Relaxed surfaces of V6Te2Sb2C (R-3m)

Miller indices refer to the conventional cell with roughly a = 5.6 Å, c = 20.2 Å. A slab's termination, or an adsorbate's site, needn't be the most stable one. Unless it was free, the lattice is the bulk crystal's, which may come from another functional.

A (10-11) slab (3 C, 6 Sb, 6 Te and 18 V atoms), relaxed in PBEsol:
33
Lattice="5.6027 0 0 -2.8014 6.8782 0 0 0 27.6599" pbc="T T F"
Te 2.801 2.342 7.305
V 0 2.438 7.495
Sb 0 4.987 8.106
V 1.482 0.476 8.729
V 4.121 0.476 8.729
C 0 1.67 9.191
V 1.383 3.041 9.66
V 4.22 3.041 9.66
Sb 2.801 5.357 9.779
V 0 0.975 10.987
Te 2.801 1.023 11.003
Te 0 3.587 11.997
V 2.801 3.598 11.981
Sb 2.801 6.102 13.035
V 1.406 1.589 13.329
V 4.197 1.589 13.329
C 2.801 2.869 13.83
V -1.406 4.148 14.331
V 1.406 4.148 14.331
Sb 0 6.513 14.625
V 2.801 2.14 15.679
Te 0 2.15 15.663
Te 2.801 4.715 16.657
V 0 4.762 16.673
Sb 2.801 0.38 17.881
V 1.383 2.696 18
V 4.22 2.696 18
C 0 4.067 18.469
V -1.482 5.261 18.931
V 1.482 5.261 18.931
Sb 0 0.75 19.553
V 0 3.299 20.165
Te 2.801 3.395 20.354

A (0001) slab (4 C, 8 Sb, 8 Te and 24 V atoms), relaxed in PBEsol with the first 20 atoms held:
44
Lattice="5.6027 0 0 0 9.7042 0 0 0 27.9309" pbc="T T F"
Te 0 0 11.736
V 1.391 2.431 11.739
V 4.211 2.431 11.739
V 0 4.841 11.739
Te 2.801 4.852 11.736
V 1.41 7.283 11.739
V 4.193 7.283 11.739
V 2.801 9.694 11.739
Sb 2.801 1.617 13.966
Sb 0 3.235 13.965
Sb 0 6.469 13.966
Sb 2.801 8.087 13.965
Te 0 0 16.195
V 2.801 0.011 16.192
V 1.41 2.421 16.192
V 4.193 2.421 16.192
V 0 4.863 16.192
Te 2.801 4.852 16.195
V 1.391 7.273 16.192
V 4.211 7.273 16.192
Sb 0 0.015 7.17
Sb 2.801 8.162 7.235
V 0 1.547 9.4
Te 2.801 1.752 9.374
Te 0 6.497 9.396
V 2.801 6.577 9.432
V 1.417 9.016 9.469
V 4.186 9.016 9.469
V 1.358 4.131 9.604
V 4.245 4.131 9.604
C 0 3.173 10.569
C 2.801 8.111 10.599
C 2.801 1.594 17.332
C 0 6.531 17.362
V 1.358 5.573 18.327
V 4.245 5.573 18.327
V 1.417 0.688 18.462
V 4.186 0.688 18.462
V 2.801 3.127 18.499
Te 0 3.207 18.535
V 0 8.157 18.531
Te 2.801 7.953 18.557
Sb 2.801 1.542 20.696
Sb 0 9.689 20.761

A (11-20) slab (4 C, 8 Sb, 8 Te and 24 V atoms), relaxed in PBEsol:
44
Lattice="7.4268 0 0 3.2002 8.7354 0 0 0 25.747" pbc="T T F"
V 8.426 3.306 7.575
V 2.201 5.429 7.575
Sb 5.96 2.929 8.393
Sb 4.667 5.806 8.393
Te 2.006 0.999 8.65
Te 8.621 7.736 8.65
V 3.309 3.371 8.885
V 7.318 5.364 8.885
C 1.6 4.368 9.004
V 4.397 1.186 10.03
V 6.23 7.549 10.03
V 8.227 3.068 10.166
V 2.4 5.667 10.166
C 3.713 0 11.433
V 1.999 1.007 11.43
V 8.628 7.728 11.43
Sb 6.677 1.416 11.471
Te 3.379 3.385 11.549
Te 7.248 5.35 11.549
Sb 3.95 7.319 11.471
V 4.393 1.174 12.871
V 8.348 3.194 12.876
V 2.279 5.541 12.876
V 6.234 7.562 12.871
Te 1.935 0.982 14.198
Te 8.692 7.753 14.198
Sb 6.063 2.952 14.276
V 3.315 3.361 14.317
C 1.6 4.368 14.314
V 7.312 5.375 14.317
Sb 4.564 5.784 14.276
V 4.513 1.299 15.581
V 6.114 7.436 15.581
V 8.343 3.182 15.717
V 2.284 5.554 15.717
C 3.713 0 16.743
V 2.004 0.996 16.862
V 8.623 7.739 16.862
Te 3.308 3.368 17.097
Te 7.319 5.367 17.097
Sb 6.78 1.439 17.354
Sb 3.847 7.297 17.354
V 4.315 1.061 18.171
V 6.312 7.674 18.171

A (02-21) slab (5 C, 10 Sb, 10 Te and 30 V atoms), relaxed in PBEsol:
55
Lattice="5.6027 0 0 -2.8014 13.4682 0 0 0 27.1378" pbc="T T F"
Te 0 4.585 7.238
V 2.801 4.742 7.496
V 1.325 2.375 8.091
V 4.278 2.375 8.091
Sb 2.801 0.156 8.188
C 2.801 3.398 8.779
Sb 2.801 6.901 8.959
V 1.418 4.527 9.714
V 4.185 4.527 9.714
Te 2.801 11.176 9.659
V 0 11.272 9.74
Te 0 2.106 10.337
V 2.801 2.117 10.264
V -1.478 8.937 10.344
V 1.478 8.937 10.344
Sb 0 6.679 10.619
C 0 9.942 11.117
Sb 0 13.242 11.536
Te 2.801 4.23 12.094
V 0 4.257 12.075
V -1.398 10.974 12.084
V 1.398 10.974 12.084
V 0 8.631 12.592
V 1.402 1.882 12.681
V 4.201 1.882 12.681
Te 2.801 8.639 12.68
Sb 2.801 13.065 13.217
C 0 2.93 13.569
Sb 0 6.264 13.921
V 1.402 3.978 14.457
V 4.201 3.978 14.457
Te 0 10.69 14.457
V 2.801 10.698 14.546
Te 2.801 1.63 15.044
V 0 1.603 15.062
V -1.403 8.354 15.054
V 1.403 8.354 15.054
Sb 2.801 6.087 15.602
C 2.801 9.386 16.021
Sb 2.801 12.649 16.519
Te 0 3.754 16.8
V -1.323 10.392 16.794
V 1.323 10.392 16.794
V 2.801 3.743 16.874
V 1.418 1.333 17.424
V 4.185 1.333 17.424
V 2.801 8.056 17.398
Te 0 8.152 17.479
Sb 0 12.428 18.179
C 2.801 2.462 18.359
Sb 2.801 5.704 18.95
V 1.325 3.485 19.047
V 4.278 3.485 19.047
V 2.801 1.118 19.642
Te 0 1.275 19.9
